Relaxed point defects in Sc3S6AgLi2 (P31m)

Each is one defect in a periodic cell, named by the atoms that it adds and removes. Nearby atoms may have rearranged, and its site needn't be the most stable one. Unless it was free, the lattice is the bulk crystal's, which may come from another functional.

S in place of one Li atom (Ag6Li11S37Sc18, charge +3), loosely relaxed in r2SCAN:
72
Lattice="9.7598 5.6348 0 0 11.2697 0 0 0 13.1185" pbc="T T T"
Sc 5.321 5.634 0.048
Sc 5.312 9.392 0.02
Sc 2.069 7.537 0.08
Sc 2.093 11.269 0.071
Sc 5.302 13.168 0.083
Sc 8.587 15.018 0.08
S 9.641 5.689 1.333
S 6.438 7.516 1.327
S 9.563 9.341 1.348
S 6.43 11.27 1.342
S 3.141 1.908 1.43
S 6.417 3.769 1.407
S 3.15 5.63 1.38
S 3.176 9.398 1.414
S 9.633 13.103 1.4
S 9.738 9.284 3.34
Li 6.437 7.216 3.646
Ag 0.185 11.32 3.732
Ag 3.333 5.665 3.803
Li 0.103 7.532 3.8
Li 3.33 9.392 3.806
Ag 6.588 11.308 3.776
Li 3.39 13.131 3.825
Li 6.598 14.983 3.794
S 7.986 9.227 4.305
S 4.47 3.723 5.079
S 7.665 5.647 5.053
S 4.49 7.608 5.115
S 1.2 9.366 5.103
S 4.418 11.219 5.131
S 7.722 13.153 5.1
S 1.286 1.833 5.16
S 1.157 5.71 5.17
Sc 2.291 3.779 6.619
Sc 5.543 5.638 6.599
Sc 8.839 7.45 6.6
Sc 2.259 7.535 6.617
Sc 5.503 13.161 6.628
Sc 8.762 15.036 6.595
Sc 2.275 11.25 6.658
Sc 8.886 11.41 6.712
Sc 5.297 9.394 6.798
S 6.644 11.225 7.84
S 0.066 3.752 7.884
S 3.375 5.657 7.909
S 6.655 7.57 7.868
S 0.079 11.271 7.93
S 6.613 15.035 7.944
S 0.109 7.579 8.019
S 3.341 13.156 7.971
S 3.26 9.378 8.089
Li 6.371 3.739 10.297
Ag 3.117 5.645 10.316
Ag 9.691 5.657 10.349
Li 6.372 7.54 10.278
Li 9.683 9.398 10.308
Ag 6.412 11.244 10.267
Li 3.148 1.856 10.351
Li 9.7 13.179 10.4
Li 3.149 9.402 10.467
S 4.281 3.718 11.63
S 7.414 5.592 11.567
S 7.542 9.362 11.618
S 4.201 11.296 11.649
S 7.495 13.225 11.608
S 0.999 1.955 11.675
S 0.933 5.608 11.695
S 4.256 7.548 11.652
S 1.014 9.358 11.679
Sc 8.476 7.367 12.962
Sc 8.485 11.407 13.019
Sc 2.211 3.76 13.103

S in place of one Li atom (Ag6Li11S37Sc18, charge -1), loosely relaxed in r2SCAN:
72
Lattice="9.7598 5.6348 0 0 11.2697 0 0 0 13.1185" pbc="T T T"
Sc 2.167 3.734 0.02
Sc 2.182 7.521 0.031
Sc 8.727 7.532 0.011
Sc 5.449 9.365 0.008
Sc 8.752 11.218 0.044
Sc 2.213 11.258 0.05
Sc 5.45 13.139 0.032
Sc 8.704 15.01 0.037
S 0.053 3.723 1.338
S 3.303 5.636 1.278
S 6.533 7.48 1.304
S 6.549 11.242 1.303
S 0.03 11.267 1.321
S 0.029 7.501 1.394
S 3.295 9.372 1.394
S 3.285 13.139 1.382
S 6.533 15.025 1.383
Li 6.182 6.959 3.561
Ag 3.23 5.491 3.674
Ag 6.329 11.639 3.668
Ag 0.052 0.059 3.757
Li 3.255 1.911 3.803
Li 0.059 7.48 3.831
Li 3.304 9.392 3.842
Li 6.565 14.969 3.812
S 6.795 8.914 4.735
S 8.646 9.861 4.666
S 7.541 5.59 5.027
S 1.223 1.909 5.087
S 4.424 3.717 5.075
S 4.275 7.496 5.136
S 1.141 9.377 5.097
S 4.275 11.302 5.128
S 7.673 13.236 5.116
S 1.203 5.764 5.177
Sc 8.618 7.759 6.264
Sc 2.188 3.778 6.584
Sc 5.465 5.654 6.637
Sc 2.138 11.35 6.614
Sc 5.446 13.167 6.603
Sc 8.706 15.115 6.596
Sc 2.164 7.578 6.701
Sc 5.296 9.382 6.724
Sc 8.835 11.391 6.687
S 9.683 5.816 7.787
S 6.58 11.245 7.832
S 0.016 3.769 7.932
S 3.294 5.652 7.927
S 6.558 7.555 7.926
S 3.291 1.917 7.974
S 0.023 7.646 8.044
S 6.543 15.039 7.967
S 3.195 9.456 8.053
Ag 0.035 11.235 10.19
Li 0.035 3.729 10.319
Ag 3.296 5.593 10.329
Li 6.559 7.494 10.314
Ag 6.528 11.258 10.259
Li 3.284 13.128 10.347
Li 6.559 14.999 10.347
Li 0.022 7.52 10.409
Li 3.268 9.392 10.408
S 1.154 1.892 11.605
S 4.412 3.678 11.607
S 1.062 5.639 11.608
S 7.589 5.614 11.596
S 4.389 7.56 11.602
S 7.647 9.341 11.597
S 1.137 9.357 11.636
S 4.316 11.264 11.625
S 7.648 13.178 11.639
Sc 5.472 5.614 13.081

S in place of one Li atom (Ag6Li11S37Sc18, charge -3), loosely relaxed in r2SCAN:
72
Lattice="9.7598 5.6348 0 0 11.2697 0 0 0 13.1185" pbc="T T T"
Sc 5.491 5.598 0.027
Sc 8.76 11.152 0.594
S 6.244 11.252 1.161
S 0.263 3.383 1.301
S 3.31 5.589 1.289
S 3.294 9.355 1.347
S 0.051 11.207 1.273
S 3.31 13.093 1.326
S 6.551 7.482 1.354
S 0.169 7.708 1.375
S 6.541 14.979 1.361
S 8.641 10.894 2.968
Ag 0.041 0.051 3.709
Ag 3.177 5.634 3.711
Ag 6.296 11.408 3.695
Li 9.647 12.854 3.71
Li 3.174 1.908 3.764
Li 6.592 7.619 3.799
Li 3.245 9.369 3.788
Li 6.536 15.038 3.789
S 1.118 1.909 5.143
S 4.378 3.723 5.069
S 7.553 5.653 5.084
S 4.382 7.562 5.111
S 1.117 9.353 5.095
S 4.276 11.273 5.092
S 7.594 13.27 5.189
S 1.146 5.692 5.252
S 7.521 9.28 5.325
Sc 2.16 3.769 6.599
Sc 5.447 5.635 6.609
Sc 8.675 7.549 6.646
Sc 8.691 11.234 6.554
Sc 2.173 11.283 6.59
Sc 5.425 13.177 6.62
Sc 8.691 15.024 6.631
Sc 2.156 7.532 6.665
Sc 5.438 9.36 6.699
S 3.3 5.639 7.925
S 0.016 11.273 7.905
S 6.519 11.309 7.922
S 3.261 1.886 7.954
S 0.025 3.774 8.007
S 6.507 3.774 7.985
S 6.488 7.456 8.042
S 3.249 9.415 8
S 9.738 13.139 8.002
Ag 3.131 5.578 10.332
Ag 0.041 11.181 10.301
Ag 6.548 11.207 10.342
Li 3.284 13.118 10.313
Li 0.011 3.769 10.418
Li 6.57 7.499 10.415
Li 3.275 9.327 10.351
Li 9.758 13.043 10.405
Li 6.583 14.954 10.373
S 1.17 1.86 11.506
S 4.423 3.7 11.526
S 4.247 11.231 11.492
S 7.564 5.59 11.588
S 4.397 7.495 11.573
S 1.162 9.283 11.559
S 1.002 5.605 11.72
S 7.672 9.324 11.668
S 7.663 13.139 11.658
Sc 5.426 13.13 13.026
Sc 2.208 3.68 13.065
Sc 2.202 7.484 13.112
Sc 8.752 7.474 13.094
Sc 5.438 9.339 13.057
Sc 2.224 11.231 13.102
Sc 8.709 14.97 13.095

S in place of one Li atom (Ag6Li11S37Sc18, charge +2, atomic moments summing to 0.7 μB), relaxed in r2SCAN:
72
Lattice="9.7598 5.6348 0 0 11.2697 0 0 0 13.1185" pbc="T T T"
Sc 5.277 9.368 0.036
Sc 5.267 5.609 0.064
Sc 2.029 7.514 0.074
Sc 2.049 11.248 0.077
Sc 5.26 13.148 0.086
Sc 8.547 14.99 0.075
S 9.602 5.647 1.34
S 9.486 9.344 1.303
S 6.376 11.262 1.344
S 3.091 1.89 1.425
S 6.38 3.746 1.406
S 3.088 5.605 1.378
S 6.384 7.477 1.352
S 3.135 9.375 1.419
S 9.601 13.093 1.403
S 0.015 3.774 3.292
Li 6.538 7.34 3.697
Ag 0.17 11.316 3.75
Ag 3.401 5.714 3.79
Li 0.146 7.559 3.809
Li 3.355 9.427 3.817
Ag 6.584 11.305 3.786
Li 3.391 13.173 3.827
Li 6.623 15.021 3.799
S 8.07 9.285 4.402
S 4.494 3.75 5.089
S 7.674 5.663 5.064
S 4.526 7.648 5.122
S 1.239 9.386 5.117
S 4.428 11.261 5.144
S 7.75 13.194 5.091
S 1.317 1.863 5.179
S 1.221 5.755 5.194
Sc 2.318 3.797 6.637
Sc 5.571 5.67 6.606
Sc 8.874 7.487 6.571
Sc 2.28 7.564 6.65
Sc 5.54 13.195 6.63
Sc 8.788 15.061 6.588
Sc 2.296 11.303 6.67
Sc 8.911 11.419 6.671
Sc 5.32 9.432 6.799
S 6.677 11.257 7.839
S 0.089 3.78 7.898
S 3.414 5.689 7.926
S 6.684 7.606 7.87
S 0.101 11.299 7.93
S 0.12 7.594 8.019
S 3.39 13.182 7.997
S 6.642 15.066 7.954
S 3.289 9.421 8.106
Li 6.334 3.72 10.306
Ag 3.066 5.613 10.317
Ag 9.635 5.635 10.344
Li 6.342 7.527 10.282
Li 9.638 9.38 10.316
Ag 6.372 11.205 10.26
Li 3.118 1.827 10.363
Li 9.656 13.164 10.395
Li 3.117 9.376 10.477
S 4.236 3.696 11.634
S 7.368 5.576 11.585
S 7.507 9.339 11.64
S 7.453 13.207 11.607
S 0.961 1.929 11.679
S 0.889 5.606 11.678
S 4.226 7.53 11.659
S 0.98 9.339 11.677
S 4.166 11.269 11.658
Sc 8.438 7.341 13.003
Sc 8.447 11.39 13.038
Sc 2.152 3.741 13.092

S in place of one Li atom (Ag6Li11S37Sc18, charge -2, atomic moments summing to 0.6 μB), relaxed in r2SCAN:
72
Lattice="9.7598 5.6348 0 0 11.2697 0 0 0 13.1185" pbc="T T T"
Sc 5.441 5.658 0.024
Sc 2.174 7.564 0.036
Sc 5.414 9.409 0.037
Sc 2.181 11.321 0.034
Sc 8.731 11.192 0.311
S 0.249 3.462 1.241
S 3.27 5.689 1.345
S 6.362 11.347 1.302
S 9.756 16.896 1.308
S 3.303 1.918 1.364
S 6.518 3.785 1.378
S 6.522 7.543 1.388
S 0.047 7.659 1.381
S 3.254 9.431 1.399
S 9.039 10.276 2.627
Li 9.677 12.58 3.631
Ag 6.507 11.203 3.749
Ag 0.045 11.253 3.741
Li 3.201 1.874 3.793
Ag 3.187 5.608 3.767
Li 6.568 7.568 3.819
Li 3.245 9.348 3.824
Li 6.536 14.994 3.79
S 1.117 1.88 5.133
S 4.381 3.684 5.068
S 7.549 5.622 5.066
S 4.374 7.535 5.115
S 1.13 9.311 5.097
S 4.277 11.242 5.093
S 7.634 13.133 5.078
S 1.109 5.643 5.258
S 7.526 9.323 5.269
Sc 2.159 3.715 6.609
Sc 5.449 5.599 6.606
Sc 8.682 7.511 6.61
Sc 2.168 11.247 6.599
Sc 8.708 11.21 6.647
Sc 5.417 13.12 6.592
Sc 8.698 14.977 6.567
Sc 2.161 7.501 6.666
Sc 5.412 9.343 6.687
S 3.294 5.597 7.919
S 6.509 11.274 7.93
S 6.529 14.983 7.936
S 9.748 16.862 7.885
S 0.019 3.708 8.021
S 6.505 7.445 8.007
S 3.24 9.38 8.015
S 3.273 13.118 7.964
S 9.738 13.139 8.004
Ag 0.047 0.035 10.293
Li 3.253 1.879 10.34
Ag 3.208 5.658 10.33
Ag 6.495 11.292 10.339
Li 6.577 14.974 10.33
Li 0.006 7.515 10.401
Li 6.507 7.561 10.38
Li 3.251 9.418 10.379
Li 9.754 9.447 10.423
S 4.438 3.734 11.525
S 1.133 1.944 11.601
S 7.531 5.626 11.559
S 4.369 7.591 11.623
S 1.133 9.371 11.608
S 4.262 11.291 11.602
S 1.026 5.68 11.678
S 7.625 9.383 11.672
S 7.654 13.172 11.663
Sc 2.337 3.816 13.04
Sc 8.623 7.435 13.058
Sc 5.426 13.197 13.099
Sc 8.671 15.028 13.111

S in place of one Ag atom (Ag5Li12S37Sc18, charge +3), loosely relaxed in r2SCAN:
72
Lattice="9.7598 5.6348 0 0 11.2697 0 0 0 13.1185" pbc="T T T"
Sc 2.248 7.411 0.009
Sc 8.696 7.519 0.046
Sc 2.242 3.658 0.06
Sc 5.508 5.54 0.067
Sc 5.507 9.275 0.065
Sc 8.765 11.165 0.069
Sc 5.483 13.08 0.095
S 3.322 5.551 1.34
S 0.076 3.655 1.429
S 0.077 7.44 1.359
S 6.597 7.413 1.434
S 3.33 9.297 1.359
S 0.161 11.071 1.398
S 6.58 11.18 1.364
S 3.299 13.025 1.405
S 6.622 14.941 1.407
S 9.731 16.839 3.391
Ag 3.185 5.704 3.739
Li 3.384 9.503 3.699
Li 9.554 13.078 3.694
Li 3.173 1.995 3.803
Li 6.405 3.863 3.802
Li 6.431 7.593 3.829
Li 9.686 9.485 3.828
Ag 6.404 11.421 3.771
S 0.879 9.728 4.404
S 1.029 2.036 5.138
S 4.289 3.812 5.103
S 0.979 5.787 5.089
S 4.235 7.647 5.102
S 7.535 9.452 5.082
S 4.191 11.364 5.069
S 7.545 13.299 5.071
S 7.424 5.734 5.155
Sc 2.086 3.846 6.605
Sc 5.352 5.738 6.636
Sc 8.574 7.642 6.633
Sc 5.338 9.476 6.602
Sc 8.607 11.365 6.606
Sc 5.34 13.255 6.587
Sc 2.182 7.451 6.715
Sc 2.151 11.512 6.673
Sc 8.442 15.146 6.672
S 9.695 5.702 7.851
S 3.097 9.49 7.87
S 6.42 11.374 7.877
S 9.713 13.309 7.873
S 3.205 2.014 8.001
S 6.378 3.84 8.008
S 3.198 5.663 7.994
S 6.408 7.621 7.979
S 9.692 9.511 7.964
Li 0.082 3.633 10.347
Li 0.085 7.407 10.285
Li 3.327 9.28 10.283
Ag 6.638 11.148 10.259
Ag 0.101 11.179 10.25
Ag 3.32 5.563 10.406
Li 6.586 7.388 10.355
Li 3.32 13.082 10.386
Li 6.554 14.953 10.385
S 1.081 5.53 11.637
S 4.458 7.472 11.644
S 1.175 9.275 11.632
S 7.689 9.262 11.648
S 4.423 11.179 11.602
S 7.662 13.057 11.604
S 1.154 1.78 11.708
S 4.437 3.617 11.668
S 7.663 5.547 11.695
Sc 8.682 14.804 13.049
Sc 2.408 11.153 13.056

S in place of one Ag atom (Ag5Li12S37Sc18, charge +1), relaxed in r2SCAN:
72
Lattice="9.7598 5.6348 0 0 11.2697 0 0 0 13.1185" pbc="T T T"
Sc 2.23 3.645 0.041
Sc 2.231 7.41 0.015
Sc 5.494 5.527 0.059
Sc 8.7 7.459 0.072
Sc 5.474 9.272 0.053
Sc 8.746 11.143 0.058
Sc 5.462 13.052 0.051
S 3.308 5.536 1.327
S 6.562 11.167 1.333
S 0.072 3.631 1.433
S 0.064 7.388 1.378
S 6.566 7.406 1.42
S 3.31 9.282 1.378
S 0.107 11.008 1.356
S 3.303 13.037 1.384
S 6.567 14.906 1.398
S 0.635 11.367 3.354
Ag 3.188 5.7 3.734
Ag 6.383 11.35 3.745
Li 9.576 13.171 3.733
Li 3.117 1.94 3.797
Li 6.436 3.883 3.805
Li 6.486 7.594 3.82
Li 3.213 9.527 3.757
Li 9.698 9.485 3.842
S 0.827 9.722 4.654
S 4.286 3.808 5.098
S 0.977 5.79 5.076
S 7.458 5.76 5.116
S 4.27 7.666 5.064
S 7.552 9.457 5.091
S 4.186 11.38 5.087
S 7.518 13.283 5.066
S 1.033 2.109 5.226
Sc 5.391 5.744 6.587
Sc 2.192 7.506 6.635
Sc 5.341 9.49 6.592
Sc 8.615 11.391 6.6
Sc 5.348 13.257 6.586
Sc 8.478 15.172 6.572
Sc 2.104 3.862 6.674
Sc 8.574 7.643 6.652
Sc 2.125 11.487 6.653
S 9.735 13.335 7.841
S 9.685 5.709 7.871
S 3.12 9.496 7.882
S 6.433 11.376 7.882
S 3.214 2.003 8.014
S 6.4 3.861 7.974
S 3.218 5.742 7.953
S 6.404 7.633 7.984
S 9.678 9.538 7.997
Li 0.067 7.421 10.274
Li 3.305 9.281 10.301
Ag 0.086 11.146 10.269
Ag 6.587 11.095 10.273
Li 0.064 3.648 10.371
Ag 3.306 5.522 10.361
Li 6.574 7.397 10.366
Li 3.302 13.065 10.394
Li 6.562 14.949 10.363
S 4.433 3.615 11.641
S 1.07 5.534 11.635
S 4.437 7.462 11.637
S 1.162 9.242 11.621
S 4.365 11.165 11.604
S 7.658 13.054 11.602
S 1.145 1.797 11.68
S 7.645 5.531 11.697
S 7.686 9.226 11.66
Sc 2.323 11.147 13.097
Sc 8.673 14.788 13.101

S in place of one Ag atom (Ag5Li12S37Sc18, charge +2, atomic moments summing to 0.7 μB), loosely relaxed in r2SCAN:
72
Lattice="9.7598 5.6348 0 0 11.2697 0 0 0 13.1185" pbc="T T T"
Sc 2.242 7.413 0.015
Sc 8.706 7.494 0.029
Sc 2.239 3.649 0.057
Sc 5.515 5.532 0.062
Sc 5.512 9.271 0.067
Sc 8.768 11.149 0.069
Sc 5.486 13.066 0.093
S 3.328 5.545 1.327
S 0.073 3.628 1.428
S 0.067 7.418 1.365
S 6.607 7.403 1.432
S 3.34 9.29 1.369
S 0.169 11.044 1.361
S 6.587 11.171 1.353
S 3.306 13.022 1.406
S 6.62 14.927 1.407
S 9.688 16.843 3.354
Ag 3.184 5.695 3.728
Li 3.333 9.519 3.719
Li 9.57 13.127 3.714
Li 3.163 2.005 3.805
Li 6.416 3.877 3.809
Li 6.432 7.602 3.833
Li 9.696 9.487 3.831
Ag 6.417 11.394 3.764
S 0.845 9.756 4.447
S 4.289 3.819 5.101
S 0.981 5.793 5.088
S 4.233 7.653 5.101
S 7.544 9.451 5.086
S 4.192 11.381 5.072
S 7.542 13.311 5.082
S 1.036 2.068 5.153
S 7.413 5.754 5.175
Sc 2.088 3.845 6.622
Sc 5.357 5.734 6.642
Sc 8.577 7.652 6.649
Sc 5.338 9.489 6.594
Sc 8.609 11.372 6.602
Sc 2.128 11.499 6.633
Sc 5.337 13.258 6.578
Sc 8.471 15.161 6.641
Sc 2.174 7.464 6.703
S 9.697 5.717 7.855
S 3.103 9.497 7.861
S 6.422 11.382 7.87
S 9.71 13.311 7.873
S 3.192 1.988 7.993
S 6.408 3.837 8
S 3.193 5.692 7.993
S 6.399 7.632 7.986
S 9.689 9.519 7.983
Li 0.088 7.417 10.291
Li 3.322 9.282 10.285
Ag 6.629 11.121 10.254
Ag 0.083 11.16 10.253
Li 0.093 3.642 10.361
Ag 3.327 5.535 10.408
Li 6.579 7.391 10.362
Li 3.322 13.078 10.383
Li 6.559 14.95 10.385
S 1.083 5.536 11.641
S 4.455 7.475 11.648
S 7.699 9.242 11.645
S 1.179 9.274 11.638
S 4.416 11.176 11.6
S 7.668 13.057 11.605
S 1.165 1.783 11.694
S 4.445 3.607 11.668
S 7.655 5.541 11.686
Sc 2.411 11.154 13.067
Sc 8.686 14.797 13.059

S in place of one Sc atom (Ag6Li12S37Sc17, charge +1), loosely relaxed in r2SCAN:
72
Lattice="9.7598 5.6348 0 0 11.2697 0 0 0 13.1185" pbc="T T T"
Sc 5.434 5.638 0.072
Sc 8.686 11.255 0.07
S 2.213 11.248 0.517
S 3.216 5.638 1.306
S 6.497 11.277 1.329
S 0.014 3.738 1.386
S 6.516 7.55 1.37
S 3.139 9.583 1.41
S 0.218 11.261 1.36
S 3.129 12.941 1.404
S 9.754 13.144 1.391
S 6.512 14.99 1.38
Ag 3.244 5.629 3.731
Li 0.005 3.765 3.818
Li 0 7.505 3.821
Li 6.517 7.528 3.793
Ag 0.01 11.271 3.77
Ag 6.512 11.262 3.757
Li 6.52 15.011 3.8
Li 3.232 9.435 3.914
Li 3.229 13.107 3.907
S 7.554 5.64 5.046
S 1.112 1.923 5.095
S 4.37 3.707 5.052
S 1.042 5.64 5.075
S 4.365 7.566 5.058
S 7.625 9.345 5.07
S 1.116 9.35 5.091
S 4.284 11.275 5.092
S 7.62 13.196 5.077
Sc 2.171 3.75 6.609
Sc 5.44 5.63 6.575
Sc 2.165 7.523 6.613
Sc 8.669 7.523 6.607
Sc 5.425 9.377 6.605
Sc 8.695 11.265 6.587
Sc 5.417 13.165 6.609
Sc 8.676 15.018 6.605
Sc 2.186 11.267 6.653
S 0.005 3.757 7.944
S 6.511 3.764 7.947
S 3.275 5.639 7.885
S 9.753 5.639 7.909
S 6.502 7.5 7.946
S 6.519 11.273 7.876
S 9.757 13.142 7.947
S 3.259 1.885 7.976
S 3.268 9.379 7.976
Li 6.491 3.785 10.335
Ag 3.272 5.633 10.306
Li 6.482 7.48 10.334
Li 9.74 9.4 10.309
Ag 0.066 11.274 10.339
Ag 6.401 11.274 10.281
Li 9.743 13.159 10.315
Li 3.2 9.45 10.386
Li 3.208 13.102 10.387
S 1.056 1.999 11.608
S 1.01 5.643 11.604
S 1.056 9.293 11.632
S 7.616 9.358 11.611
S 7.617 13.181 11.622
S 4.353 3.706 11.657
S 7.55 5.637 11.668
S 4.339 7.577 11.663
S 4.317 11.282 11.661
Sc 5.473 9.436 13.045
Sc 2.103 3.775 13.05
Sc 2.087 7.489 13.054
Sc 8.703 7.562 13.073
Sc 5.46 13.112 13.056
Sc 8.687 14.972 13.09

S in place of one Sc atom (Ag6Li12S37Sc17, charge -1), loosely relaxed in r2SCAN:
72
Lattice="9.7598 5.6348 0 0 11.2697 0 0 0 13.1185" pbc="T T T"
Sc 2.241 3.735 0.015
Sc 5.507 5.662 0.031
Sc 8.704 11.235 0.029
Sc 5.425 13.184 0.032
S 3.288 5.768 1.25
S 0.02 7.468 1.328
S 2.229 11.128 1.347
S 6.526 11.274 1.326
S 6.682 15.094 1.337
S 0.05 3.734 1.384
S 6.574 7.555 1.35
S 0.09 11.119 1.386
S 3.187 9.234 1.484
S 3.55 2.339 1.554
Li 6.424 3.737 3.725
Ag 3.236 5.61 3.671
Ag 6.488 11.26 3.74
Li 9.741 13.156 3.743
Ag 9.57 5.615 3.789
Li 6.454 7.52 3.751
Li 9.746 9.376 3.775
Li 3.199 13.111 3.801
Li 3.207 9.406 3.857
S 1.011 5.639 5.046
S 1.069 1.905 5.077
S 4.326 3.719 5.093
S 7.451 5.64 5.091
S 4.329 7.552 5.085
S 7.589 9.331 5.057
S 1.075 9.354 5.076
S 4.255 11.274 5.084
S 7.582 13.21 5.054
Sc 2.129 3.737 6.59
Sc 5.382 5.626 6.621
Sc 2.123 7.531 6.597
Sc 8.631 7.516 6.601
Sc 5.384 9.384 6.602
Sc 2.146 11.263 6.628
Sc 8.657 11.263 6.555
Sc 5.378 13.16 6.603
Sc 8.633 15.021 6.595
S 3.196 5.637 7.883
S 9.717 5.636 7.897
S 9.721 9.393 7.929
S 6.498 11.275 7.866
S 9.712 13.136 7.919
S 3.218 1.876 7.969
S 6.478 3.748 7.955
S 6.467 7.515 7.954
S 3.228 9.385 7.966
Li 0.014 3.74 10.34
Ag 3.276 5.65 10.307
Ag 6.312 11.213 10.278
Ag 0.169 11.309 10.348
Li 9.743 13.097 10.316
Li 6.536 7.503 10.351
Li 3.24 9.517 10.434
Li 6.543 15.017 10.355
Li 3.236 13.073 10.457
S 1.074 9.238 11.486
S 1.101 2.029 11.608
S 4.426 3.737 11.584
S 1.028 5.61 11.58
S 7.602 5.648 11.589
S 4.403 7.592 11.582
S 7.643 9.339 11.612
S 7.625 13.142 11.587
S 4.317 11.292 11.725
Sc 2.11 7.502 12.951
Sc 8.76 14.941 12.977
Sc 8.795 7.532 13.064
Sc 5.452 9.452 13.052

S in place of one Sc atom (Ag6Li12S37Sc17, charge -3), loosely relaxed in r2SCAN:
72
Lattice="9.7598 5.6348 0 0 11.2697 0 0 0 13.1185" pbc="T T T"
Sc 5.49 5.595 0.012
Sc 2.208 7.57 0.007
Sc 5.356 9.394 0.058
Sc 2.253 3.376 0.244
S 3.253 5.572 1.217
S 9.668 5.6 1.279
S 0.022 7.495 1.344
S 6.545 7.483 1.329
S 6.616 11.237 1.282
S 6.685 15.047 1.296
S 9.739 9.378 1.399
S 3.372 9.164 1.462
S 2.349 12.486 1.548
S 4.122 13.647 1.761
Ag 3.266 5.647 3.623
Li 6.333 3.688 3.651
Ag 9.589 5.596 3.68
Li 6.425 7.499 3.694
Li 3.188 9.404 3.741
Ag 6.43 11.252 3.684
Li 9.718 13.158 3.711
Li 3.065 1.77 3.778
Li 9.718 9.332 3.754
S 0.993 5.626 5.04
S 7.558 9.322 5.048
S 7.548 13.201 5.036
S 1.015 1.9 5.136
S 4.279 3.73 5.129
S 7.441 5.628 5.086
S 4.302 7.545 5.086
S 1.053 9.356 5.069
S 4.221 11.265 5.088
Sc 8.627 11.26 6.533
Sc 2.103 3.743 6.618
Sc 5.352 5.615 6.618
Sc 2.097 7.516 6.581
Sc 8.595 7.508 6.616
Sc 5.361 9.377 6.587
Sc 2.108 11.254 6.634
Sc 5.348 13.156 6.589
Sc 8.611 15.017 6.572
S 6.459 3.738 7.949
S 3.17 5.647 7.904
S 9.68 5.618 7.913
S 9.684 9.405 7.932
S 6.468 11.27 7.85
S 9.687 13.127 7.904
S 3.196 1.865 7.972
S 6.429 7.507 7.955
S 3.205 9.369 7.958
Ag 3.28 5.584 10.339
Ag 6.383 11.265 10.283
Li 0.093 7.394 10.35
Li 6.542 7.545 10.392
Li 9.738 9.461 10.384
Ag 0.183 11.256 10.403
Li 6.525 14.995 10.374
Li 3.266 9.47 10.471
Li 3.189 13.051 10.487
S 1.037 2.072 11.504
S 7.553 5.629 11.512
S 1.121 9.188 11.466
S 7.712 13.165 11.527
S 4.406 3.639 11.601
S 1.082 5.59 11.632
S 4.413 7.547 11.579
S 7.627 9.353 11.595
S 4.327 11.281 11.673
Sc 5.597 13.068 12.977
Sc 8.837 15.032 13.011
Sc 8.748 7.471 13.073
Sc 8.787 11.212 13.091

S in place of one Sc atom (Ag6Li12S37Sc17, charge -2, atomic moments summing to 0.7 μB), loosely relaxed in r2SCAN:
72
Lattice="9.7598 5.6348 0 0 11.2697 0 0 0 13.1185" pbc="T T T"
Sc 5.492 5.607 0.011
Sc 2.227 7.591 0.029
Sc 2.238 3.466 0.098
Sc 5.381 9.416 0.058
S 3.273 5.572 1.231
S 9.638 5.586 1.297
S 6.543 7.489 1.341
S 6.618 11.276 1.283
S 6.649 15.011 1.291
S 0.019 3.712 1.401
S 0.039 7.494 1.358
S 3.349 9.291 1.45
S 2.208 12.531 1.602
S 3.996 13.569 1.712
Ag 3.24 5.641 3.641
Li 6.386 3.708 3.68
Ag 9.592 5.581 3.703
Li 6.429 7.497 3.72
Ag 6.43 11.244 3.693
Li 9.713 13.153 3.737
Li 9.706 9.344 3.78
Li 3.192 9.379 3.761
Li 3.111 13.049 3.871
S 0.992 5.62 5.042
S 7.549 13.193 5.043
S 1.015 1.891 5.125
S 4.288 3.714 5.104
S 7.444 5.626 5.083
S 4.302 7.537 5.083
S 7.555 9.32 5.054
S 1.055 9.351 5.068
S 4.22 11.25 5.087
Sc 8.628 11.254 6.546
Sc 2.098 3.73 6.614
Sc 5.357 5.614 6.61
Sc 2.096 7.516 6.586
Sc 8.594 7.501 6.619
Sc 5.354 9.367 6.595
Sc 2.105 11.244 6.639
Sc 5.347 13.144 6.593
Sc 8.614 15.016 6.579
S 6.454 3.731 7.937
S 3.172 5.634 7.892
S 9.683 5.617 7.913
S 9.682 9.394 7.933
S 6.466 11.259 7.854
S 9.686 13.124 7.91
S 3.193 1.857 7.964
S 6.429 7.502 7.958
S 3.201 9.368 7.964
Ag 3.313 5.624 10.319
Li 0.132 7.382 10.333
Ag 6.354 11.269 10.282
Li 6.553 15.009 10.333
Li 6.54 7.545 10.379
Li 9.745 9.457 10.365
Ag 0.17 11.225 10.386
Li 3.198 13.053 10.44
Li 3.267 9.477 10.459
S 1.036 2.05 11.491
S 7.557 5.626 11.524
S 1.127 9.182 11.492
S 7.734 13.148 11.509
S 4.42 3.655 11.575
S 4.415 7.563 11.601
S 7.631 9.365 11.606
S 1.123 5.567 11.664
S 4.317 11.305 11.694
Sc 5.636 13.085 12.913
Sc 8.835 15.006 13.006
Sc 8.723 7.472 13.054
Sc 8.807 11.211 13.115
